Relaxed surfaces of GeRu2Be3 (P4/mmm)

Miller indices refer to the conventional cell with roughly a = 2.9 Å, c = 7.5 Å. A slab's termination, or an adsorbate's site, needn't be the most stable one. Unless it was free, the lattice is the bulk crystal's, which may come from another functional.

A (001) slab (12 Be, 4 Ge and 8 Ru atoms), relaxed in PBEsol:
24
Lattice="4.1293 0 0 0 4.1293 0 0 0 29.8864" pbc="T T F"
Ge 2.065 0 7.463
Ru 0 0 8.801
Ru 2.065 2.065 8.801
Be 0 2.065 9.783
Be 2.065 0 9.92
Be 0 0 11.058
Be 2.065 2.065 11.058
Be 2.065 0 12.297
Be 0 2.065 12.344
Ru 0 0 13.432
Ru 2.065 2.065 13.432
Ge 2.065 0 14.933
Ge 0 2.065 14.954
Ru 0 0 16.455
Ru 2.065 2.065 16.455
Be 2.065 0 17.542
Be 0 2.065 17.59
Be 0 0 18.828
Be 2.065 2.065 18.828
Be 0 2.065 19.967
Be 2.065 0 20.104
Ru 0 0 21.086
Ru 2.065 2.065 21.086
Ge 0 2.065 22.423

A (001) slab (12 Be, 4 Ge and 8 Ru atoms), relaxed in PBEsol with the first 10 atoms held:
24
Lattice="4.1293 0 0 0 4.1293 0 0 0 28.6769" pbc="T T F"
Ru 0 0 12.586
Ru 2.065 2.065 12.586
Be 2.065 0 13.734
Be 0 2.065 13.734
Be 0 0 14.943
Be 2.065 2.065 14.943
Be 2.065 0 16.153
Be 0 2.065 16.153
Ru 0 0 17.301
Ru 2.065 2.065 17.301
Be 0.23 0.23 7.303
Be 1.835 1.835 7.303
Be 3.997 2.197 8.269
Be 2.197 3.997 8.269
Ru 0.017 0.017 9.558
Ru 2.048 2.048 9.558
Ge 4.119 2.075 11.068
Ge 2.075 4.119 11.068
Ge 2.064 0.001 18.814
Ge 0.001 2.064 18.814
Ru 2.065 2.065 20.334
Ru 4.129 4.129 20.334
Be 2.064 0.001 21.393
Be 0.001 2.064 21.393

A (110) slab (15 Be, 5 Ge and 10 Ru atoms), relaxed in PBEsol:
30
Lattice="4.1293 0 0 0 7.7332 0 0 0 22.6785" pbc="T T F"
Ge 0 0 6.955
Ru 2.065 1.501 7.259
Be 2.065 3.867 7.27
Ru 2.065 6.232 7.259
Be 0 2.667 7.353
Be 0 5.066 7.353
Ge 2.065 0 9.233
Ru 0 1.501 9.306
Be 2.065 2.625 9.252
Be 2.065 5.108 9.252
Ru 0 6.233 9.306
Be 0 3.867 9.457
Ge 0 0 11.339
Ru 2.065 1.5 11.339
Be 0 2.64 11.339
Be 2.065 3.867 11.339
Be 0 5.093 11.339
Ru 2.065 6.234 11.339
Be 0 3.867 13.221
Ge 2.065 0 13.445
Ru 0 1.501 13.372
Be 2.065 2.625 13.427
Be 2.065 5.108 13.427
Ru 0 6.233 13.372
Be 0 2.667 15.325
Be 0 5.066 15.325
Ru 2.065 1.501 15.419
Be 2.065 3.867 15.408
Ru 2.065 6.232 15.419
Ge 0 0 15.724

A (101) slab (15 Be, 5 Ge and 10 Ru atoms), relaxed in PBEsol with the first 10 atoms held:
30
Lattice="2.9198 0 0 0 8.2661 0 0 0 27.2235" pbc="T T F"
Ru 0 3.76 11.713
Be 1.46 8.173 11.819
Be 1.46 2.17 12.673
Ru 0 6.584 12.779
Be 0 0.523 13.612
Ge 1.46 4.656 13.612
Ru 0 2.729 14.445
Be 1.46 7.142 14.55
Be 1.46 1.139 15.405
Ru 0 5.552 15.511
Ru 0 0.735 7.573
Be 1.46 2.912 7.776
Ge 1.46 6.857 7.984
Ru 0 4.742 8.82
Be 0 2.365 9.109
Be 1.46 0.917 9.316
Be 1.46 3.363 10.049
Ru 0 7.565 10.051
Ge 1.46 5.678 10.78
Be 0 1.464 11.125
Be 0 7.849 16.098
Ge 1.46 3.634 16.443
Ru 0 1.748 17.173
Be 1.46 5.95 17.174
Be 1.46 0.129 17.907
Be 0 6.947 18.115
Ru 0 4.571 18.403
Ge 1.46 2.455 19.239
Be 1.46 6.4 19.448
Ru 0 0.312 19.65

A (102) slab (30 Be, 10 Ge and 20 Ru atoms), relaxed in PBEsol:
60
Lattice="5.8396 0 0 0 9.6904 0 0 0 26.0705" pbc="T T F"
Be 1.706 1.085 8.092
Be 4.134 1.085 8.092
Be 0 2.399 8.229
Ge 1.317 7.05 8.185
Ge 4.523 7.05 8.185
Ru 2.92 8.944 8.231
Ru 0 9.254 8.223
Ru 0 4.897 8.652
Ru 2.92 5.178 8.659
Be 1.736 3.219 9.012
Be 4.104 3.219 9.012
Be 0 1.036 9.902
Be 2.92 1.042 9.953
Be 1.474 9.102 10.068
Be 4.365 9.102 10.068
Ru 0 7.37 10.457
Ru 2.92 7.365 10.521
Ge 1.452 5.292 10.629
Ge 4.387 5.292 10.629
Ru 0 3.085 10.805
Ru 2.92 3.194 10.985
Be 1.464 1.364 11.543
Be 4.375 1.364 11.543
Be 0 9.247 11.91
Be 2.92 9.28 11.902
Be 1.473 7.394 12.293
Be 4.367 7.394 12.293
Ru 0 5.552 12.694
Ru 2.92 5.557 12.743
Ge 1.46 3.532 13.035
Ge 4.38 3.532 13.035
Ru 0 1.507 13.327
Ru 2.92 1.512 13.376
Be 1.447 9.36 13.778
Be 4.393 9.36 13.778
Be 0 7.475 14.168
Be 2.92 7.507 14.161
Be 1.456 5.7 14.527
Be 4.384 5.7 14.527
Ru 0 3.87 15.086
Ru 2.92 3.979 15.265
Ge 1.467 1.772 15.442
Ge 4.372 1.772 15.442
Ru 0 9.39 15.549
Ru 2.92 9.384 15.614
Be 1.445 7.652 16.003
Be 4.394 7.652 16.003
Be 0 6.022 16.117
Be 2.92 6.028 16.168
Be 1.184 3.845 17.058
Be 4.655 3.845 17.058
Ru 0 1.886 17.412
Ru 2.92 2.167 17.419
Be 2.92 4.665 17.842
Ru 2.92 7.5 17.847
Ru 0 7.81 17.839
Ge 1.603 0.014 17.885
Ge 4.236 0.014 17.885
Be 1.214 5.979 17.978
Be 4.626 5.979 17.978
